Relaxed point defects in AlSbO3 (R-3)

Each is one defect in a periodic cell, named by the atoms that it adds and removes. Nearby atoms may have rearranged, and its site needn't be the most stable one. Unless it was free, the lattice is the bulk crystal's, which may come from another functional.

Al in place of one O atom (Al13O35Sb12, charge +5), loosely relaxed in r2SCAN+rVV10:
60
Lattice="4.8687 -8.4328 0 -2.4344 -7.0274 6.7655 -7.3031 -1.4055 -6.7655" pbc="T T T"
Sb -2.523 -6.944 -5.435
Sb -4.922 -2.875 -5.418
O -4.012 -9.653 -4.505
O -1.659 -8.473 -4.529
O -6.394 -5.477 -4.458
O -4.201 -6.98 -4.419
O -6.609 -2.78 -4.429
O -4.007 -4.189 -4.274
Al -0.175 -8.402 -3.54
Al -2.472 -9.791 -3.431
Al -7.304 -4.207 -3.43
Al -4.898 -8.372 -3.332
Al -4.859 -5.61 -3.341
Al -2.418 -4.253 -3.303
O -3.143 -11.217 -2.388
O -5.711 -9.784 -2.405
O -0.863 -9.712 -2.407
O -3.302 -8.498 -2.373
O -0.686 -7.077 -2.369
O -8.172 -5.518 -2.44
O -5.635 -7.002 -2.332
O -3.29 -5.536 -2.302
O -0.838 -4.399 -2.277
O -5.805 -4.323 -2.305
O -3.13 -2.756 -2.174
O 2.111 -8.686 -2.078
Sb -4.858 -11.231 -1.383
Sb -7.364 -6.974 -1.381
Sb -2.425 -7.048 -1.362
Sb -0.377 -11.241 -1.328
Sb 0.564 -3.675 -1.163
Al 2.171 -10.022 -1.006
Sb -4.858 -5.589 1.326
Sb -2.44 -9.876 1.429
Sb 0.141 -5.612 1.364
Sb 2.418 -9.769 1.589
O 3.321 -11.305 2.23
O 0.628 -9.793 2.228
O -1.667 -5.525 2.162
O 0.865 -12.555 2.312
O -4.009 -12.547 2.331
O -6.528 -8.299 2.294
O -3.952 -7.101 2.319
O -1.569 -11.379 2.373
O 0.84 -7.124 2.368
O -1.65 -8.4 2.465
O -1.546 -14.098 2.551
O -4.075 -9.808 2.57
Al -4.967 -8.373 3.043
Al -2.306 -6.86 3.15
Al -2.471 -12.702 3.343
Al 2.475 -12.598 3.298
Al 0.047 -11.215 3.279
Al -0.036 -8.392 3.451
O 1.768 -14.026 4.302
O 1.607 -11.295 4.323
O -0.622 -9.877 4.397
O -0.945 -7.07 4.392
O -0.879 -12.392 4.621
Sb 0.267 -13.844 5.487

Al in place of one O atom (Al13O35Sb12, charge -1), loosely relaxed in r2SCAN+rVV10:
60
Lattice="4.8687 -8.4328 0 -2.4344 -7.0274 6.7655 -7.3031 -1.4055 -6.7655" pbc="T T T"
Sb -4.894 -2.835 -5.358
Sb -2.495 -7.026 -5.341
O -1.64 -8.516 -4.376
O -6.433 -5.561 -4.407
O -6.586 -2.8 -4.353
O -4.077 -9.751 -4.332
O -4.193 -7.041 -4.33
O -4.019 -4.286 -4.336
Al -0.045 -8.437 -3.384
Al -7.31 -4.218 -3.399
Al -2.481 -9.839 -3.337
Al -4.925 -8.441 -3.279
Al -4.895 -5.618 -3.321
Al -2.431 -4.196 -3.281
O 1.516 -8.479 -2.372
O -0.752 -7.046 -2.351
O -8.196 -5.556 -2.423
O -3.193 -11.266 -2.327
O -5.807 -9.751 -2.255
O -0.898 -9.747 -2.305
O -3.334 -8.522 -2.264
O -5.639 -7.018 -2.252
O -3.325 -5.531 -2.273
O -0.858 -4.378 -2.273
O -5.762 -4.294 -2.306
O -3.151 -2.768 -2.279
Sb -4.934 -11.303 -1.389
Sb -7.422 -7.016 -1.381
Sb -0.029 -11.226 -1.335
Sb -2.431 -7.024 -1.335
Sb 0.33 -3.298 -1.045
Sb 2.444 -9.762 1.308
Sb 0.113 -5.67 1.308
Sb -4.99 -5.575 1.268
Sb -2.505 -9.856 1.389
O 0.846 -12.516 2.145
O -4.09 -7.104 2.195
O -1.687 -5.58 2.185
O -1.807 -14.064 2.285
O -1.623 -11.335 2.311
O 3.323 -11.282 2.252
O 0.689 -9.804 2.315
O -1.626 -8.353 2.332
O -4.055 -12.554 2.383
O -6.482 -8.362 2.365
O -4.141 -9.806 2.47
O 0.781 -7.083 2.523
Al -2.513 -6.924 3.108
Al 2.432 -12.598 3.207
Al -0.003 -11.271 3.294
Al -2.45 -12.667 3.395
Al -0.067 -8.479 3.409
Al -4.884 -8.375 3.422
O 1.68 -13.952 4.164
O -0.822 -12.618 4.293
O 1.591 -11.329 4.297
O -0.663 -9.916 4.399
O -1.11 -7.178 4.485
Sb 0.1 -14.115 5.399
Al -2.825 -7.805 5.539

Al in place of one O atom (Al13O35Sb12, charge -3), loosely relaxed in r2SCAN+rVV10:
60
Lattice="4.8687 -8.4328 0 -2.4344 -7.0274 6.7655 -7.3031 -1.4055 -6.7655" pbc="T T T"
Sb -2.497 -7.05 -5.403
O -4.083 -9.757 -4.371
O -1.629 -8.514 -4.409
O -4.207 -7.051 -4.396
O -6.482 -5.598 -4.427
O -4.017 -4.273 -4.404
O -6.56 -2.793 -4.428
Al -7.31 -4.205 -3.458
Al -2.463 -9.841 -3.394
Al -0.024 -8.451 -3.37
Al -4.91 -5.61 -3.42
Al -4.929 -8.434 -3.323
Al -2.413 -4.218 -3.283
O -3.191 -11.254 -2.367
O -0.759 -7.093 -2.362
O -8.197 -5.53 -2.427
O -5.774 -4.298 -2.369
O -5.794 -9.752 -2.28
O -0.92 -9.753 -2.3
O -3.331 -8.507 -2.314
O 1.539 -8.475 -2.282
O -5.636 -7.015 -2.29
O -3.388 -5.55 -2.349
O -0.948 -4.481 -2.283
O -3.163 -2.792 -2.268
Sb -4.919 -11.273 -1.384
Sb -0.045 -11.251 -1.373
Sb -7.393 -6.996 -1.376
Sb -2.442 -6.977 -1.381
Sb 0.731 -3.166 -0.598
Sb -7.274 -9.858 1.227
Sb 0.035 -5.689 1.229
Sb 2.41 -9.778 1.28
Sb -4.991 -5.572 1.32
Sb -2.499 -9.855 1.425
O 0.839 -12.508 2.19
O -4.085 -7.089 2.245
O -1.72 -5.578 2.213
O -1.79 -14.05 2.335
O -4.062 -12.591 2.303
O -1.619 -11.354 2.309
O 3.293 -11.27 2.26
O 0.676 -9.807 2.325
O -1.628 -8.329 2.337
O -4.14 -9.802 2.477
O -6.466 -8.336 2.467
O 0.771 -7.081 2.502
Al 2.423 -12.593 3.239
Al -2.513 -6.927 3.173
Al -0.036 -11.259 3.346
Al -0.072 -8.472 3.419
Al -4.909 -8.384 3.436
Al -2.475 -12.645 3.464
O 1.684 -13.95 4.218
O -0.813 -12.627 4.331
O 1.584 -11.311 4.325
O -0.711 -9.897 4.381
O -1.071 -7.149 4.498
Sb 0.115 -14.1 5.475
Al -2.888 -7.929 5.549

Al in place of one O atom (Al13O35Sb12, charge +2, atomic moments summing to 0.5 μB), loosely relaxed in r2SCAN+rVV10:
60
Lattice="4.8687 -8.4328 0 -2.4344 -7.0274 6.7655 -7.3031 -1.4055 -6.7655" pbc="T T T"
Sb -4.961 -3.108 -5.458
Sb -2.391 -6.942 -5.336
O -4.013 -9.727 -4.456
O -1.583 -8.486 -4.416
O -4.127 -6.993 -4.381
O -6.33 -5.472 -4.437
O -6.601 -2.819 -4.443
O -3.96 -4.194 -4.153
Al 0.021 -8.509 -3.465
Al -2.428 -9.833 -3.426
Al -4.862 -8.424 -3.359
Al -7.292 -4.212 -3.408
Al -4.825 -5.636 -3.273
Al -2.407 -4.236 -3.118
O 1.789 -8.94 -2.703
O -0.787 -9.831 -2.455
O -8.173 -5.544 -2.46
O -3.129 -11.239 -2.36
O -5.732 -9.763 -2.345
O -3.272 -8.554 -2.335
O -0.602 -7.152 -2.317
O -5.61 -7.047 -2.328
O -5.78 -4.352 -2.268
O -3.259 -5.632 -2.221
O -0.811 -4.395 -2.178
O -3.178 -2.974 -1.77
Al -2.234 -1.475 -1.486
Sb -4.848 -11.24 -1.376
Sb -7.367 -7.015 -1.431
Sb -2.339 -7.137 -1.318
Sb -0.263 -11.278 -1.245
Sb 0.137 -2.997 -1.123
Sb -4.93 -5.375 1.227
Sb 0.233 -5.575 1.28
Sb 2.371 -9.774 1.409
Sb -2.462 -9.947 1.475
O -6.581 -8.39 1.886
O -3.893 -7.007 1.927
O -1.594 -5.485 2.083
O 0.885 -12.461 2.259
O 3.312 -11.247 2.27
O 0.659 -9.804 2.35
O 0.871 -7.113 2.349
O -1.632 -14.094 2.381
O -1.563 -11.384 2.42
O -1.652 -8.397 2.384
O -3.974 -12.518 2.484
Al -4.98 -8.247 2.521
O -4.103 -9.756 2.664
Al -2.301 -6.831 3.017
Al 2.479 -12.583 3.236
Al 0.013 -11.22 3.42
Al -0.026 -8.411 3.417
Al -2.388 -12.721 3.499
O 1.742 -14.077 4.147
O -0.944 -7.064 4.305
O 1.614 -11.325 4.381
O -0.732 -9.818 4.437
O -0.772 -12.584 4.457
Sb 0.38 -13.746 5.55

Al in place of one O atom (Al13O35Sb12, charge +4, atomic moments summing to 0.6 μB), loosely relaxed in r2SCAN+rVV10:
60
Lattice="4.8687 -8.4328 0 -2.4344 -7.0274 6.7655 -7.3031 -1.4055 -6.7655" pbc="T T T"
Sb -4.898 -2.976 -5.387
O -1.68 -8.472 -4.552
O -4.036 -9.692 -4.486
O -6.339 -5.434 -4.465
O -6.597 -2.786 -4.451
O -4.192 -6.969 -4.412
O -3.947 -4.192 -4.183
Al -0.182 -8.452 -3.601
Al -2.477 -9.819 -3.448
Al -4.893 -8.394 -3.364
Al -7.29 -4.195 -3.42
Al -4.85 -5.613 -3.282
Al -2.423 -4.261 -3.127
O -0.822 -9.756 -2.467
O -8.171 -5.535 -2.494
O -3.146 -11.225 -2.388
O -5.75 -9.761 -2.394
O -3.297 -8.534 -2.378
O -0.636 -7.149 -2.382
O -5.647 -7.025 -2.351
O -3.271 -5.64 -2.253
O -5.791 -4.316 -2.29
O 2.295 -8.866 -2.246
O -0.799 -4.471 -2.151
O -3.247 -3.009 -1.78
Sb -4.875 -11.236 -1.417
Sb -2.363 -7.139 -1.35
Sb -7.391 -7.003 -1.437
Sb -0.363 -11.229 -1.252
Al -2.179 -1.788 -1.207
Sb 0.272 -3.197 -1.13
Sb -4.903 -5.447 1.195
Sb 0.253 -5.546 1.276
Sb -4.934 -13.903 1.37
Sb -2.542 -9.937 1.498
Sb 2.377 -9.756 1.468
O -3.889 -7.014 2.023
O -1.581 -5.476 2.036
O 0.89 -12.486 2.201
O 3.327 -11.246 2.216
O -6.505 -8.335 2.214
O 0.64 -9.806 2.286
O 0.852 -7.105 2.308
O -1.561 -14.147 2.447
O -3.981 -12.504 2.428
O -1.583 -11.38 2.403
O -1.647 -8.412 2.379
Al -4.903 -8.177 2.831
O -4.065 -9.715 2.862
Al -2.253 -6.819 2.979
Al 2.494 -12.567 3.201
Al 0.031 -11.251 3.334
Al -2.397 -12.733 3.437
Al -0.031 -8.405 3.389
O 1.792 -14.042 4.118
O 1.608 -11.324 4.322
O -0.953 -7.073 4.294
O -0.767 -12.593 4.425
O -0.7 -9.872 4.419
Sb 0.3 -13.935 5.34

Al in place of one O atom (Al13O35Sb12, charge -2, atomic moments summing to 0.4 μB), loosely relaxed in r2SCAN+rVV10:
60
Lattice="4.8687 -8.4328 0 -2.4344 -7.0274 6.7655 -7.3031 -1.4055 -6.7655" pbc="T T T"
Sb -2.5 -7.036 -5.354
Sb -4.895 -2.847 -5.427
O -1.641 -8.514 -4.376
O -6.445 -5.57 -4.395
O -4.016 -4.286 -4.354
O -6.575 -2.799 -4.359
O -4.077 -9.754 -4.335
O -4.193 -7.046 -4.34
Al -0.04 -8.444 -3.385
Al -7.308 -4.213 -3.403
Al -2.479 -9.842 -3.343
Al -4.936 -8.442 -3.29
Al -4.892 -5.614 -3.344
Al -2.412 -4.199 -3.289
O 1.519 -8.486 -2.357
O -0.751 -7.051 -2.358
O -8.195 -5.548 -2.41
O -3.191 -11.262 -2.32
O -5.81 -9.758 -2.255
O -0.903 -9.744 -2.299
O -3.336 -8.518 -2.271
O -5.626 -7.015 -2.251
O -3.322 -5.532 -2.291
O -0.833 -4.372 -2.312
O -5.758 -4.296 -2.31
O -3.148 -2.775 -2.291
Sb -4.94 -11.298 -1.381
Sb -0.019 -11.228 -1.351
Sb -7.41 -7.017 -1.373
Sb -2.428 -7.016 -1.342
Sb 0.323 -3.314 -0.91
Sb 2.441 -9.768 1.302
Sb -4.983 -5.567 1.286
Sb 0.096 -5.648 1.259
Sb -2.496 -9.853 1.385
O 0.848 -12.51 2.158
O -4.089 -7.1 2.212
O -1.691 -5.579 2.199
O -1.803 -14.068 2.291
O -1.612 -11.357 2.271
O 3.314 -11.267 2.278
O 0.69 -9.807 2.313
O -1.633 -8.344 2.328
O -4.052 -12.564 2.363
O -6.49 -8.364 2.384
O -4.139 -9.802 2.458
O 0.767 -7.075 2.533
Al -2.508 -6.92 3.129
Al 2.432 -12.595 3.218
Al -0.019 -11.262 3.312
Al -2.445 -12.661 3.397
Al -0.076 -8.483 3.412
Al -4.9 -8.379 3.408
O 1.684 -13.948 4.175
O -0.816 -12.633 4.293
O 1.582 -11.325 4.311
O -0.726 -9.918 4.365
O -1.095 -7.168 4.488
Sb 0.104 -14.119 5.411
Al -2.798 -7.804 5.584

Sb in place of one O atom (Al12O35Sb13, charge +1), loosely relaxed in r2SCAN+rVV10:
60
Lattice="4.8687 -8.4328 0 -2.4344 -7.0274 6.7655 -7.3031 -1.4055 -6.7655" pbc="T T T"
Sb -2.505 -7.021 -5.376
Sb -4.916 -2.891 -5.403
O -4.049 -9.743 -4.363
O -1.639 -8.507 -4.416
O -4.197 -7.036 -4.357
O -6.42 -5.543 -4.413
O -6.584 -2.812 -4.369
O -4.006 -4.286 -4.343
Al -2.459 -9.837 -3.354
Al -0.054 -8.434 -3.444
Al -7.295 -4.214 -3.383
Al -4.892 -8.44 -3.289
Al -4.869 -5.614 -3.326
Al -2.425 -4.207 -3.298
O 1.559 -8.493 -2.453
O -0.867 -9.742 -2.351
O -0.713 -7.04 -2.398
O -8.187 -5.561 -2.418
O -3.183 -11.263 -2.342
O -5.782 -9.774 -2.301
O -3.309 -8.518 -2.287
O -5.625 -7.023 -2.276
O -3.295 -5.537 -2.289
O -0.826 -4.386 -2.309
O -5.75 -4.304 -2.294
O -3.148 -2.754 -2.326
Sb -4.918 -11.312 -1.402
Sb -0.018 -11.217 -1.365
Sb -7.364 -6.986 -1.369
Sb -2.392 -7.03 -1.36
Sb 0.482 -3.509 -1.119
Sb 0.14 -5.664 1.342
Sb -4.924 -5.646 1.27
Sb -2.495 -9.842 1.361
Sb 2.479 -9.787 1.356
O 0.86 -12.561 2.147
O 0.71 -9.808 2.231
O -1.664 -5.57 2.173
O -1.758 -14.065 2.254
O -4.055 -12.545 2.336
O -1.603 -11.338 2.255
O 3.332 -11.304 2.259
O -6.512 -8.357 2.252
O -4.035 -7.168 2.265
O -1.621 -8.371 2.369
O -4.099 -9.805 2.496
O 0.809 -7.1 2.488
Al -2.432 -6.904 3.092
Al 2.448 -12.609 3.225
Al 0.023 -11.268 3.202
Al -2.466 -12.671 3.298
Al -5.005 -8.427 3.281
Al -0.024 -8.48 3.379
O 1.679 -13.998 4.168
O -0.855 -12.556 4.286
O 1.58 -11.338 4.268
O -0.635 -9.927 4.325
O -1.048 -7.156 4.449
Sb 0.02 -14.045 5.279
Sb -2.76 -7.886 5.798

Sb in place of one O atom (Al12O35Sb13, charge +3), loosely relaxed in r2SCAN+rVV10:
60
Lattice="4.8687 -8.4328 0 -2.4344 -7.0274 6.7655 -7.3031 -1.4055 -6.7655" pbc="T T T"
Sb -2.502 -6.982 -5.425
Sb -4.989 -2.799 -5.449
O -6.478 -5.47 -4.469
O -4.067 -4.232 -4.458
O -6.67 -2.752 -4.473
O -4.059 -9.69 -4.432
O -1.633 -8.435 -4.434
O -4.219 -6.971 -4.44
Al -2.477 -9.77 -3.411
Al -4.904 -8.374 -3.382
Al -0.084 -8.372 -3.409
Al -4.918 -5.575 -3.381
Al -7.344 -4.163 -3.407
Al -2.503 -4.207 -3.428
O -3.163 -11.19 -2.379
O -5.772 -9.716 -2.355
O -0.873 -9.723 -2.412
O 1.582 -8.568 -2.415
O -5.667 -6.984 -2.376
O -8.211 -5.512 -2.4
O -3.342 -5.495 -2.369
O -5.768 -4.239 -2.38
O -3.165 -2.734 -2.439
O -3.334 -8.466 -2.344
O -0.731 -6.979 -2.331
O -0.943 -4.29 -2.342
Sb -4.838 -11.168 -1.4
Sb -0.027 -11.194 -1.416
Sb 2.461 -7.171 -1.392
Sb -7.371 -6.987 -1.391
Sb -2.482 -6.974 -1.38
Sb -2.454 -9.84 1.343
Sb 2.427 -9.764 1.348
Sb -4.911 -5.632 1.357
Sb 0.022 -5.589 1.361
O -6.558 -8.263 2.157
O -1.744 -5.531 2.209
O 0.82 -12.585 2.34
O -4.047 -12.525 2.309
O 3.236 -11.262 2.328
O 0.665 -9.774 2.285
O 0.798 -7.084 2.333
O -1.68 -13.992 2.443
O -1.615 -11.302 2.381
O -4.134 -9.793 2.382
O -4.007 -7.146 2.373
O -1.674 -8.412 2.48
Al -5.08 -8.429 3.139
Al 0.016 -11.206 3.205
Al -2.377 -6.882 3.193
Al -2.516 -12.612 3.378
Al 2.411 -12.582 3.351
Al -0.009 -8.386 3.379
O 1.7 -14.094 4.358
O 1.514 -11.26 4.389
O -0.952 -7.088 4.375
O -0.734 -9.861 4.465
O -0.856 -12.459 4.586
Sb -2.758 -9.633 5.198
Sb -0.565 -11.065 6.179

Sb in place of one O atom (Al12O35Sb13, charge +5), loosely relaxed in r2SCAN+rVV10:
60
Lattice="4.8687 -8.4328 0 -2.4344 -7.0274 6.7655 -7.3031 -1.4055 -6.7655" pbc="T T T"
Sb -2.586 -6.922 -5.459
O -1.646 -8.494 -4.665
O -6.611 -2.783 -4.595
O -4.07 -9.704 -4.53
O -4.274 -7.013 -4.498
O -3.987 -4.301 -4.509
O -6.462 -5.526 -4.442
Al -0.082 -8.45 -3.605
Al -2.476 -9.813 -3.481
Al -7.27 -4.135 -3.486
Al -4.893 -8.428 -3.361
Al -4.857 -5.576 -3.427
Al -2.427 -4.19 -3.41
O -0.876 -9.761 -2.569
O -3.163 -11.206 -2.479
O 1.461 -8.609 -2.528
O -3.271 -8.471 -2.467
O -0.692 -7.055 -2.48
O -3.158 -2.749 -2.482
O -3.274 -5.532 -2.443
O -8.156 -5.436 -2.385
O -0.864 -4.389 -2.403
O -5.728 -4.258 -2.41
O -5.703 -9.751 -2.286
O -5.534 -6.965 -2.338
Sb -0.013 -11.157 -1.48
Sb -2.421 -7.013 -1.457
Sb -4.779 -11.243 -1.366
Sb 1.88 -7.241 -1.263
Sb -7.099 -6.642 -1.292
Sb 0.475 -3.791 -1.156
Sb -7.309 -9.948 1.223
Sb 2.356 -9.795 1.313
Sb -4.794 -5.628 1.373
Sb -2.321 -9.767 1.471
Sb -0.021 -5.658 1.48
O -6.5 -8.329 2.033
O -4.041 -12.534 2.208
O 3.303 -11.279 2.189
O -1.673 -14.041 2.275
O 0.682 -9.837 2.349
O -1.524 -11.332 2.391
O -4.072 -9.809 2.375
O -3.987 -7.142 2.438
O -1.748 -5.558 2.486
O 0.85 -12.716 2.584
O 0.717 -7.093 2.571
O -1.665 -8.397 2.802
Al -5.068 -8.474 3.098
Al -2.497 -12.678 3.198
Al 2.522 -12.447 3.286
Al 0.064 -11.264 3.391
Al -2.45 -6.911 3.354
Al 0.029 -8.508 3.545
O 1.636 -11.335 4.415
O -0.967 -12.462 4.624
O -0.582 -9.933 4.561
O -1.02 -6.936 4.821
O 1.464 -14.647 4.898
Sb -2.278 -6.859 6.445

Sb in place of one O atom (Al12O35Sb13, charge -1), loosely relaxed in r2SCAN+rVV10:
60
Lattice="4.8687 -8.4328 0 -2.4344 -7.0274 6.7655 -7.3031 -1.4055 -6.7655" pbc="T T T"
O -6.436 -5.568 -4.45
O -4.055 -9.784 -4.425
O -1.604 -8.5 -4.441
O -4.139 -7.017 -4.424
O -3.988 -4.278 -4.364
O -6.527 -2.813 -4.403
Al -2.461 -9.848 -3.434
Al -4.877 -8.444 -3.403
Al -0.047 -8.419 -3.408
Al -4.866 -5.616 -3.386
Al -7.302 -4.208 -3.447
Al -2.427 -4.195 -3.278
O -3.147 -11.242 -2.377
O -0.885 -9.74 -2.361
O -3.301 -8.521 -2.367
O 1.523 -8.483 -2.367
O -5.563 -7.019 -2.36
O -0.746 -7.037 -2.373
O -8.179 -5.503 -2.428
O -5.737 -9.719 -2.301
O -3.304 -5.535 -2.307
O -0.859 -4.373 -2.258
O -5.751 -4.316 -2.346
O -3.184 -2.763 -2.292
Sb -4.868 -11.243 -1.41
Sb -0.071 -11.229 -1.357
Sb -2.446 -7.048 -1.378
Sb -7.301 -6.947 -1.419
Sb 0.356 -3.381 -1
Sb -0.443 -0.835 -0.766
Sb -7.28 -9.86 1.333
Sb 2.331 -9.814 1.269
Sb 0.044 -5.68 1.321
Sb -4.868 -14.017 1.366
Sb -4.874 -5.635 1.375
Sb -2.466 -9.805 1.455
O 0.829 -12.505 2.235
O -1.753 -5.555 2.197
O -1.742 -14.039 2.315
O 3.298 -11.272 2.252
O -6.476 -8.319 2.307
O 0.894 -7.149 2.309
O -4.025 -12.526 2.365
O -1.62 -11.308 2.365
O 0.63 -9.799 2.407
O -4.015 -7.131 2.425
O -4.109 -9.778 2.545
O -1.641 -8.338 2.455
Al 2.431 -12.562 3.263
Al -2.395 -6.881 3.316
Al -2.451 -12.647 3.388
Al -0.01 -11.219 3.362
Al -4.986 -8.401 3.386
Al -0.01 -8.43 3.425
O -0.763 -6.936 4.227
O 1.68 -13.914 4.273
O -0.852 -12.572 4.365
O 1.59 -11.3 4.363
O -0.676 -9.867 4.474
Sb 0.033 -14.065 5.4

Sb in place of one O atom (Al12O35Sb13, charge -3), loosely relaxed in r2SCAN+rVV10:
60
Lattice="4.8687 -8.4328 0 -2.4344 -7.0274 6.7655 -7.3031 -1.4055 -6.7655" pbc="T T T"
O -4.07 -9.799 -4.389
O -1.625 -8.488 -4.415
O -4.147 -7.035 -4.425
O -6.453 -5.589 -4.403
O -3.985 -4.297 -4.368
O -6.509 -2.824 -4.373
Al -2.456 -9.861 -3.43
Al -4.89 -8.454 -3.395
Al -0.041 -8.439 -3.426
Al -4.86 -5.62 -3.392
Al -7.295 -4.207 -3.423
Al -2.409 -4.214 -3.298
O -3.301 -8.524 -2.351
O 1.556 -8.503 -2.369
O -0.723 -7.057 -2.373
O -8.198 -5.511 -2.414
O -3.148 -11.243 -2.342
O -5.757 -9.733 -2.299
O -0.885 -9.731 -2.329
O -5.56 -7.033 -2.348
O -3.299 -5.553 -2.312
O -0.848 -4.388 -2.312
O -5.74 -4.327 -2.328
O -3.174 -2.766 -2.323
Sb -4.889 -11.238 -1.376
Sb -0.044 -11.233 -1.359
Sb -2.422 -7.05 -1.377
Sb -7.297 -6.943 -1.352
Sb 0.342 -3.293 -0.84
Sb -7.34 -9.972 1.145
Sb 2.372 -9.839 1.219
Sb -4.884 -14.049 1.329
Sb 0.055 -5.644 1.279
Sb -2.463 -9.798 1.437
Sb -4.875 -5.63 1.376
O 0.826 -12.492 2.228
O -1.745 -5.539 2.175
O -1.727 -14.039 2.331
O -4.024 -12.562 2.34
O -1.617 -11.324 2.312
O 3.305 -11.258 2.286
O -6.526 -8.32 2.301
O 0.877 -7.134 2.317
O 0.627 -9.79 2.396
O -1.658 -8.321 2.449
O -4.008 -7.145 2.425
O -4.106 -9.777 2.521
Al 2.428 -12.545 3.261
Al -5.058 -8.424 3.294
Al -2.376 -6.85 3.294
Al -2.451 -12.64 3.395
Al -0.036 -11.194 3.367
Al -0.026 -8.433 3.424
O 1.672 -13.913 4.226
O -0.772 -6.924 4.228
O -0.837 -12.58 4.35
O 1.571 -11.287 4.365
O -0.762 -9.854 4.434
Sb 0.047 -14.066 5.396
Sb -2.686 -7.677 6.218

Sb in place of one O atom (Al12O35Sb13, charge +2, atomic moments summing to 0.6 μB), loosely relaxed in r2SCAN+rVV10:
60
Lattice="4.8687 -8.4328 0 -2.4344 -7.0274 6.7655 -7.3031 -1.4055 -6.7655" pbc="T T T"
O -6.464 -5.519 -4.604
O -4.069 -9.705 -4.461
O -1.624 -8.45 -4.454
O -4.191 -6.976 -4.47
O -4.052 -4.198 -4.482
O -6.647 -2.754 -4.534
Al -2.48 -9.786 -3.451
Al -7.341 -4.171 -3.503
Al -4.906 -8.387 -3.413
Al -0.077 -8.371 -3.401
Al -4.908 -5.577 -3.445
Al -2.495 -4.192 -3.406
O -8.176 -5.514 -2.472
O -5.783 -4.26 -2.46
O -3.162 -11.211 -2.436
O -0.894 -9.732 -2.421
O -3.338 -8.476 -2.381
O 1.567 -8.532 -2.373
O -5.655 -6.978 -2.428
O -3.359 -5.494 -2.39
O -3.19 -2.743 -2.398
O -5.759 -9.72 -2.345
O -0.759 -6.992 -2.346
O -0.941 -4.306 -2.304
Sb -4.826 -11.191 -1.414
Sb -0.076 -11.226 -1.439
Sb -2.506 -6.982 -1.403
Sb -7.341 -6.949 -1.414
Sb 1.896 -3.903 -0.244
Sb -4.892 -13.997 1.331
Sb 2.362 -9.771 1.335
Sb -7.371 -9.741 1.271
Sb -0.051 -5.705 1.286
Sb -2.461 -9.812 1.387
Sb -4.901 -5.645 1.387
O -6.526 -8.231 2.233
O -1.768 -5.548 2.24
O 0.818 -12.568 2.323
O -4.04 -12.511 2.325
O 3.235 -11.271 2.268
O 0.643 -9.799 2.334
O 0.792 -7.112 2.343
O -1.722 -14 2.386
O -1.63 -11.283 2.383
O -4.132 -9.77 2.44
O -4.004 -7.141 2.435
O -1.677 -8.391 2.525
Al -5.072 -8.41 3.23
Al 2.408 -12.577 3.331
Al -0.016 -11.238 3.3
Al -2.385 -6.87 3.265
Al -2.488 -12.614 3.397
Al -0.018 -8.411 3.427
O 1.705 -14.06 4.396
O -0.866 -12.524 4.444
O 1.551 -11.277 4.386
O -0.934 -7.076 4.416
O -0.731 -9.876 4.497
Sb -2.679 -9.672 5.23
Sb -0.014 -14.086 5.38

Sb in place of one O atom (Al12O35Sb13, charge +4, atomic moments summing to 0.5 μB), loosely relaxed in r2SCAN+rVV10:
60
Lattice="4.8687 -8.4328 0 -2.4344 -7.0274 6.7655 -7.3031 -1.4055 -6.7655" pbc="T T T"
Sb -5.05 -2.825 -5.462
Sb -2.527 -6.985 -5.432
O -1.647 -8.435 -4.47
O -4.251 -6.955 -4.464
O -4.082 -4.232 -4.472
O -6.721 -2.759 -4.468
O -4.079 -9.677 -4.41
O -6.511 -5.446 -4.438
Al -0.083 -8.384 -3.463
Al -2.507 -4.219 -3.461
Al -2.479 -9.753 -3.421
Al -4.92 -8.342 -3.392
Al -4.935 -5.557 -3.378
Al -7.358 -4.16 -3.355
O 1.573 -8.611 -2.464
O -3.113 -2.737 -2.452
O -0.867 -9.719 -2.448
O -5.677 -6.965 -2.371
O -0.72 -6.986 -2.376
O -3.334 -5.498 -2.396
O -0.91 -4.305 -2.369
O -5.76 -4.216 -2.364
O -3.137 -11.153 -2.328
O -5.781 -9.677 -2.331
O -3.343 -8.455 -2.347
O -8.237 -5.503 -2.33
Sb 0 -11.163 -1.428
Sb 2.425 -7.26 -1.407
Sb -7.365 -6.993 -1.352
Sb -2.461 -6.962 -1.4
Sb -4.759 -11.003 -1.33
Sb -2.442 -9.82 1.324
Sb -4.873 -5.62 1.343
Sb 0.026 -5.55 1.346
Sb 2.423 -9.767 1.394
O -6.577 -8.287 2.113
O -1.735 -5.53 2.239
O -4.053 -12.529 2.269
O -1.628 -11.319 2.334
O -4.129 -9.815 2.338
O 0.659 -9.762 2.344
O -3.996 -7.153 2.345
O 0.774 -7.065 2.337
O -1.66 -14.002 2.406
O 0.849 -12.573 2.371
O 3.166 -11.218 2.481
O -1.7 -8.458 2.56
Al -0.024 -11.215 3.138
Al -5.084 -8.449 3.069
Al -2.379 -6.889 3.204
Al -2.523 -12.636 3.324
Al 2.416 -12.624 3.395
Al -0.014 -8.359 3.4
O 1.682 -14.118 4.378
O -0.964 -7.095 4.409
O -0.789 -9.905 4.518
O -0.803 -12.506 4.551
O 1.418 -11.211 4.592
Sb -2.796 -9.651 5.176
Sb -0.182 -11.164 5.991
